Relaxed structures: Fdd2 Ba3P4(010) on Pnma CaSnO3(010)

2 cells of Ba3P4(010) on 3 of CaSnO3(010), with [101] along [101]; the film is strained by +4.4% and −1.9% in the plane and −1.0% along its normal. The learned potential PET-MAD placed the film on the substrate, for up to three pairs of terminations. DFT then relaxed up to 6 Å on each side of the interface, with the rest of the substrate held and the rest of the film rigid, and the same atoms of each slab alone.

The interface (30 Ba, 30 Ca, 90 O, 40 P and 30 Sn atoms), relaxed in r2SCAN+rVV10:
220
Lattice="5.5101 5.6828 0 -11.0202 5.6828 0 0 0 56" pbc="T T F"
O -2.284 2.615 7.486
O -5.982 5.455 7.488
O -0.472 5.455 7.488
O 5.038 5.455 7.488
O -7.794 8.298 7.486
O -2.284 8.298 7.486
Ca -5.636 3.196 7.676
Ca -0.126 3.196 7.676
Ca -8.137 6.036 7.676
Ca -2.627 6.036 7.676
Ca 2.883 6.036 7.676
Ca -5.636 8.879 7.676
O 1.038 1.751 9.052
O -3.792 4.591 9.053
O 1.718 4.591 9.053
O -4.472 7.433 9.052
O 1.038 7.433 9.052
O -3.792 10.274 9.053
Sn -2.772 2.852 9.443
Sn 2.738 2.852 9.443
Sn -11.002 5.694 9.444
Sn -5.492 5.694 9.444
Sn 0.018 5.694 9.444
Sn -2.772 8.534 9.443
O -1.706 1.102 9.865
O -6.557 3.944 9.865
O -1.047 3.944 9.865
O -7.216 6.785 9.865
O -1.706 6.785 9.865
O -6.557 9.626 9.865
Ca -0.071 2.531 11.432
O -3.326 3.063 11.418
O 2.184 3.063 11.418
Ca -8.195 5.372 11.432
Ca -2.684 5.372 11.432
Ca 2.826 5.372 11.432
O -10.449 5.904 11.418
O -4.939 5.904 11.418
O 0.571 5.904 11.418
Ca -5.581 8.214 11.432
Ca -0.071 8.214 11.432
O -3.326 8.746 11.418
O -1.668 1.141 12.961
O -6.597 3.983 12.961
O -1.087 3.982 12.961
O -7.179 6.824 12.961
O -1.668 6.824 12.961
O -6.597 9.665 12.961
Sn 0 0 13.386
Sn -2.755 2.841 13.386
Sn 2.755 2.841 13.386
Sn -5.51 5.683 13.386
Sn 0 5.683 13.386
Sn -2.755 8.524 13.386
O 1.087 1.7 13.812
O -3.842 4.542 13.812
O 1.668 4.542 13.812
O -4.423 7.383 13.812
O 1.087 7.383 13.812
O -3.842 10.224 13.812
O -2.185 2.624 15.358
Ca -5.433 3.147 15.358
Ca 0.077 3.147 15.358
O -6.08 5.465 15.358
O -0.57 5.465 15.358
O 4.94 5.465 15.358
Ca -8.342 5.989 15.358
Ca -2.832 5.989 15.358
Ca 2.678 5.989 15.358
O -7.695 8.307 15.358
O -2.185 8.307 15.358
Ca -5.433 8.83 15.358
O 1.087 1.7 16.904
O -3.842 4.542 16.904
O 1.668 4.542 16.904
O -4.423 7.383 16.904
O 1.087 7.383 16.904
O -3.842 10.224 16.904
Sn 0 0 17.329
Sn -2.755 2.841 17.329
Sn 2.755 2.841 17.329
Sn -5.51 5.683 17.329
Sn 0 5.683 17.329
Sn -2.755 8.524 17.329
O -1.668 1.141 17.755
O -6.597 3.983 17.755
O -1.087 3.982 17.755
O -7.179 6.824 17.755
O -1.668 6.824 17.755
O -6.597 9.665 17.755
Ca -0.077 2.535 19.3
O -3.325 3.059 19.3
O 2.185 3.059 19.3
Ca -8.188 5.377 19.3
Ca -2.678 5.377 19.3
Ca 2.832 5.377 19.3
O -10.45 5.9 19.3
O -4.94 5.9 19.3
O 0.57 5.9 19.3
Ca -5.588 8.218 19.3
Ca -0.077 8.218 19.3
O -3.325 8.742 19.3
O -1.662 1.156 20.845
O -6.603 3.987 20.808
O -1.099 3.976 20.844
O -7.167 6.836 20.836
O -6.613 9.671 20.793
O -1.675 6.817 20.851
Sn -5.512 5.681 21.245
Sn -5.509 11.348 21.234
Sn -2.748 2.835 21.302
Sn -0.022 5.669 21.279
Sn -8.251 8.528 21.28
Sn -2.766 8.531 21.258
O 1.103 1.679 21.677
O -3.868 4.517 21.733
O 1.647 4.532 21.679
O -4.42 7.369 21.74
O 1.088 7.359 21.694
O -3.852 10.223 21.708
O 4.864 5.427 23.142
Ca -5.393 3.143 23.189
Ca 0.123 3.115 23.205
O -6.135 5.447 23.183
Ca 2.615 5.932 23.246
O -2.143 8.356 23.182
O -2.201 2.655 23.34
O -0.62 5.371 23.278
Ca -2.836 5.984 23.291
Ca -8.373 6.05 23.258
O -7.712 8.355 23.284
Ca -5.46 8.792 23.322
O 1.111 7.272 24.618
O 1.16 1.614 24.69
O 1.495 4.439 24.726
O -3.907 10.187 24.789
O -3.932 4.536 24.882
O -4.355 7.339 24.87
Sn -0.046 0.058 25.011
Sn -5.626 5.718 25.095
Sn -2.677 8.59 25.113
Sn -0.007 5.757 25.234
Sn -2.907 2.713 25.357
Sn 2.756 2.905 25.363
O -1.77 6.798 25.372
O -7.219 6.784 25.64
O -1.576 1.167 25.687
O -6.578 9.8 25.665
O -6.658 4.043 25.754
O -0.478 5.041 26.989
Ba -2.941 5.693 27.378
P -3.405 2.476 27.92
P 2.334 3.043 27.985
Ba -7.688 5.482 27.959
Ba 4.163 5.584 28.051
P -5.066 3.386 28.952
P -6.887 8.288 29.017
P 0.625 2.208 29.079
Ba 0.646 5.618 29.141
P -1.611 8.123 29.106
P -10.076 6.102 30.262
P -2.034 6.381 30.431
Ba -1.918 3.062 30.627
Ba -4.395 8.513 30.608
Ba 2.487 2.672 31.878
Ba -0.417 8.638 32.133
P 2.218 6.297 32.159
P -5.984 6.223 32.314
P -2.835 2.317 33.527
P -5.59 7.999 33.527
Ba -3.211 5.634 33.608
Ba 5.054 5.634 33.608
P -0.726 3.232 33.66
P -3.481 8.915 33.66
P 0.86 2.409 35.011
P -1.895 8.092 35.011
Ba -7.444 5.697 35.075
Ba 0.822 5.697 35.075
Ba -1.937 2.856 36.663
P -4.65 5.25 36.731
P 3.616 5.25 36.731
Ba -4.692 8.539 36.663
Ba 2.294 2.795 38.134
P -6.242 6.072 38.077
P 2.023 6.072 38.077
Ba -0.461 8.478 38.134
P -8.352 5.165 38.208
P -0.087 5.165 38.208
P -0.533 3.432 39.517
P -3.288 9.115 39.517
Ba -3.101 5.7 39.555
Ba 5.165 5.7 39.555
P -4.657 3.426 41.239
Ba -7.235 5.697 41.202
Ba 1.03 5.697 41.202
P -7.412 9.108 41.239
P -4.213 5.158 42.547
P 4.053 5.158 42.547
Ba -1.833 2.792 42.628
Ba -4.588 8.475 42.628
P -10.369 6.073 42.68
P -2.104 6.073 42.68
P -8.796 5.251 44.037
P -0.531 5.251 44.037
Ba 2.238 2.85 44.141
Ba -0.517 8.533 44.141
Ba -3.374 5.721 45.68
Ba 4.891 5.721 45.68
P -3.251 2.423 45.852
P -6.006 8.105 45.852
Ba -7.532 5.627 46.962
Ba 0.733 5.627 46.962
P 1.31 2.321 47.256
P -4.849 3.221 47.285
P -1.445 8.004 47.256
P -7.604 8.904 47.285
P -10.272 6.285 48.527
P -2.006 6.285 48.527
Ba -1.719 3.01 48.555
Ba -4.474 8.693 48.555

The strained slab of Fdd2 Ba3P4(010) alone (30 Ba and 40 P atoms), relaxed in r2SCAN+rVV10:
70
Lattice="5.5101 5.6828 0 -11.0202 5.6828 0 0 0 34.56" pbc="T T F"
Ba -3.469 5.771 6.805
Ba 4.796 5.771 6.805
P -3.196 2.48 6.896
P -5.951 8.163 6.896
P 1.324 2.375 8.209
P -1.431 8.058 8.209
P -4.794 3.215 8.274
P -7.549 8.897 8.274
Ba -7.272 5.724 8.407
Ba 0.993 5.724 8.407
P -10.212 6.308 9.538
P -1.947 6.308 9.538
Ba -1.695 2.91 9.71
Ba -4.45 8.593 9.71
Ba 2.398 2.827 11.308
Ba -0.357 8.51 11.308
P -6.018 6.256 11.387
P 2.247 6.256 11.387
P -2.834 2.314 12.685
P -5.589 7.996 12.685
P -0.725 3.229 12.818
Ba -3.209 5.631 12.766
Ba 5.056 5.631 12.766
P -3.48 8.912 12.818
P 0.862 2.406 14.169
Ba -7.442 5.694 14.233
Ba 0.823 5.694 14.233
P -1.893 8.089 14.169
Ba -1.935 2.853 15.822
Ba -4.69 8.536 15.822
P -4.648 5.247 15.889
P 3.617 5.247 15.889
P -6.24 6.069 17.235
P 2.025 6.069 17.235
Ba 2.295 2.792 17.293
Ba -0.46 8.475 17.293
P -8.351 5.162 17.367
P -0.086 5.162 17.367
P -0.532 3.429 18.675
Ba -3.099 5.697 18.714
Ba 5.166 5.697 18.714
P -3.287 9.112 18.675
P -4.656 3.423 20.398
Ba -7.234 5.694 20.36
Ba 1.031 5.694 20.36
P -7.411 9.106 20.398
P -4.211 5.155 21.705
P 4.054 5.155 21.705
Ba -1.832 2.789 21.786
P -10.368 6.07 21.839
P -2.103 6.07 21.839
Ba -4.587 8.472 21.786
P -8.795 5.248 23.195
P -0.53 5.248 23.195
Ba 2.239 2.847 23.299
Ba -0.516 8.53 23.299
Ba -3.373 5.718 24.838
Ba 4.893 5.718 24.838
P -3.25 2.42 25.011
P -6.005 8.102 25.011
Ba -7.531 5.624 26.121
Ba 0.734 5.624 26.121
P 1.311 2.318 26.415
P -4.848 3.219 26.444
P -1.444 8.001 26.415
P -7.603 8.901 26.444
Ba -1.718 3.007 27.714
P -10.27 6.282 27.685
P -2.005 6.282 27.685
Ba -4.473 8.69 27.714

The interface (30 Ba, 30 Ca, 90 O, 40 P and 30 Sn atoms), relaxed in r2SCAN+rVV10:
220
Lattice="5.5101 5.6828 0 -11.0202 5.6828 0 0 0 56" pbc="T T F"
O -1.742 1.106 7.395
O -6.525 3.949 7.394
O -1.015 3.949 7.394
O -7.252 6.789 7.395
O -1.742 6.789 7.395
O -6.525 9.632 7.394
Sn -2.663 2.872 7.805
Sn -5.601 5.712 7.805
Sn -0.091 5.712 7.805
Sn 5.419 5.712 7.805
Sn -8.173 8.554 7.805
Sn -2.663 8.554 7.805
O 1.173 1.613 8.143
O -3.928 4.454 8.144
O 1.582 4.454 8.144
O -4.337 7.296 8.143
O 1.173 7.296 8.143
O -3.928 10.136 8.144
Ca -5.409 3.129 9.677
Ca 0.101 3.129 9.677
Ca -8.367 5.971 9.676
Ca -2.856 5.971 9.676
Ca 2.654 5.971 9.676
Ca -5.409 8.812 9.677
O -2.178 2.624 9.759
O -6.087 5.465 9.76
O -0.577 5.465 9.76
O 4.933 5.465 9.76
O -7.688 8.307 9.759
O -2.178 8.307 9.759
O 1.091 1.69 11.263
O -3.847 4.531 11.264
O 1.664 4.531 11.264
O -4.42 7.373 11.263
O 1.09 7.373 11.263
O -3.847 10.214 11.264
Sn -2.755 2.835 11.717
Sn -5.51 5.676 11.718
Sn 0 5.676 11.718
Sn -8.265 8.518 11.717
Sn -2.755 8.518 11.717
Sn -5.51 11.359 11.718
O -1.668 1.141 12.141
O -6.597 3.983 12.141
O -1.087 3.982 12.141
O -7.179 6.824 12.141
O -1.668 6.824 12.141
O -6.597 9.665 12.141
Ca -0.077 2.535 13.687
O -3.325 3.059 13.687
O 2.185 3.059 13.687
Ca -8.188 5.377 13.687
Ca -2.678 5.377 13.687
Ca 2.832 5.377 13.687
O -10.45 5.9 13.687
O -4.94 5.9 13.687
O 0.57 5.9 13.687
Ca -5.588 8.218 13.687
Ca -0.077 8.218 13.687
O -3.325 8.742 13.687
O -1.668 1.141 15.233
O -6.597 3.983 15.233
O -1.087 3.982 15.233
O -7.179 6.824 15.233
O -1.668 6.824 15.233
O -6.597 9.665 15.233
Sn 0 0 15.658
Sn -2.755 2.841 15.658
Sn 2.755 2.841 15.658
Sn -5.51 5.683 15.658
Sn 0 5.683 15.658
Sn -2.755 8.524 15.658
O 1.087 1.7 16.084
O -3.842 4.542 16.084
O 1.668 4.542 16.084
O -4.423 7.383 16.084
O 1.087 7.383 16.084
O -3.842 10.224 16.084
O -2.185 2.624 17.63
Ca -5.433 3.147 17.63
Ca 0.077 3.147 17.63
O -6.08 5.465 17.63
O -0.57 5.465 17.63
O 4.94 5.465 17.63
Ca -8.342 5.989 17.63
Ca -2.832 5.989 17.63
Ca 2.678 5.989 17.63
O -7.695 8.307 17.63
O -2.185 8.307 17.63
Ca -5.433 8.83 17.63
O 1.087 1.7 19.175
O -3.842 4.542 19.175
O 1.668 4.542 19.175
O -4.423 7.383 19.175
O 1.087 7.383 19.175
O -3.842 10.224 19.175
Sn 0 0 19.601
Sn -2.755 2.841 19.601
Sn 2.755 2.841 19.601
Sn -5.51 5.683 19.601
Sn 0 5.683 19.601
Sn -2.755 8.524 19.601
O -1.668 1.141 20.026
O -6.597 3.983 20.026
O -1.087 3.982 20.026
O -7.179 6.824 20.026
O -1.668 6.824 20.026
O -6.597 9.665 20.026
Ca -2.661 5.307 21.52
Ca -8.233 5.401 21.522
O -4.895 5.955 21.511
Ca -0.065 2.54 21.572
O -3.317 2.978 21.553
O 2.204 3.059 21.607
Ca 2.822 5.37 21.569
O -10.479 5.899 21.607
O 0.557 5.881 21.582
Ca -0.083 8.198 21.558
Ca -5.594 8.276 21.581
O -3.329 8.809 21.562
O -1.741 6.814 22.994
O -1.092 3.942 23.123
O -7.207 6.795 23.079
O -1.718 1.054 23.159
O -6.583 3.997 23.172
O -6.592 9.653 23.24
Sn -5.469 5.724 23.41
Sn -2.776 2.766 23.538
Sn -2.752 8.536 23.527
Sn 0.026 0.037 23.622
Sn 2.701 2.836 23.624
Sn -0.073 5.729 23.555
O -3.817 4.516 23.717
O 0.979 7.429 23.945
O -4.463 7.474 23.854
O 0.977 1.795 24.014
O 1.607 4.57 24.038
O -3.806 10.255 24.021
Ca -3.007 5.953 25.158
Ca -5.496 3.306 25.334
Ca -0.232 3.38 25.347
Ca -7.827 5.868 25.271
Ca -5.602 8.89 25.336
O -5.614 5.57 25.419
Ca 2.814 5.928 25.448
O -2.372 2.571 25.53
O -0.799 5.563 25.461
O -7.71 8.135 25.525
O -2.204 8.17 25.467
O 5.077 5.514 25.622
Ba 0.911 1.073 27.639
Ba -1.505 6.969 27.709
P 1.022 4.633 27.792
P -7.645 4.721 27.993
P -5.779 3.882 28.936
P -3.705 4.828 28.966
P 2.428 3.816 29.299
Ba -6.183 7.08 29.308
P -6.488 10.325 29.282
Ba 2.168 7.064 29.372
P -0.463 0.77 30.522
P -3.228 6.434 30.469
Ba -0.669 4.186 30.58
Ba -3.509 9.785 30.679
Ba -4.817 4.242 32.151
Ba 3.438 4.22 32.289
P -7.403 6.461 32.296
P 0.833 6.494 32.305
P -7.853 4.741 33.601
P 0.412 4.741 33.601
Ba 0.788 1.424 33.681
P -1.696 3.826 33.734
Ba -1.967 7.107 33.681
P -4.452 9.508 33.734
P -3.283 4.649 35.085
Ba -5.999 7.044 35.149
Ba 2.266 7.044 35.149
P -6.038 10.331 35.085
Ba -0.486 4.202 36.737
Ba -3.241 9.884 36.737
P -8.793 7.491 36.805
P -0.528 7.491 36.805
Ba -4.717 4.263 38.208
Ba 3.548 4.263 38.208
P -7.201 6.668 38.151
P 1.064 6.668 38.151
P -2.336 1.893 38.282
P -5.091 7.575 38.282
Ba 0.678 1.358 39.629
P -1.89 3.625 39.591
Ba -2.077 7.041 39.629
P -4.645 9.308 39.591
P -6.031 3.632 41.313
P 2.235 3.632 41.313
Ba -6.207 7.043 41.276
Ba 2.058 7.043 41.276
P 1.79 1.9 42.621
P -0.965 7.582 42.621
Ba -0.59 4.265 42.702
Ba -3.345 9.948 42.702
P -0.319 0.984 42.754
P -3.074 6.667 42.754
P -1.892 1.807 44.111
P -4.647 7.49 44.111
Ba -4.661 4.208 44.215
Ba 3.604 4.208 44.215
Ba 0.951 1.337 45.754
Ba -1.804 7.02 45.754
P -7.437 4.635 45.926
P 0.828 4.635 45.926
Ba -5.911 7.114 47.036
Ba 2.355 7.114 47.036
P -3.733 4.737 47.33
P 4.532 4.737 47.33
P -5.838 3.836 47.359
P 2.427 3.836 47.359
P -0.416 0.773 48.601
Ba -0.704 4.047 48.63
P -3.171 6.455 48.601
Ba -3.459 9.73 48.63
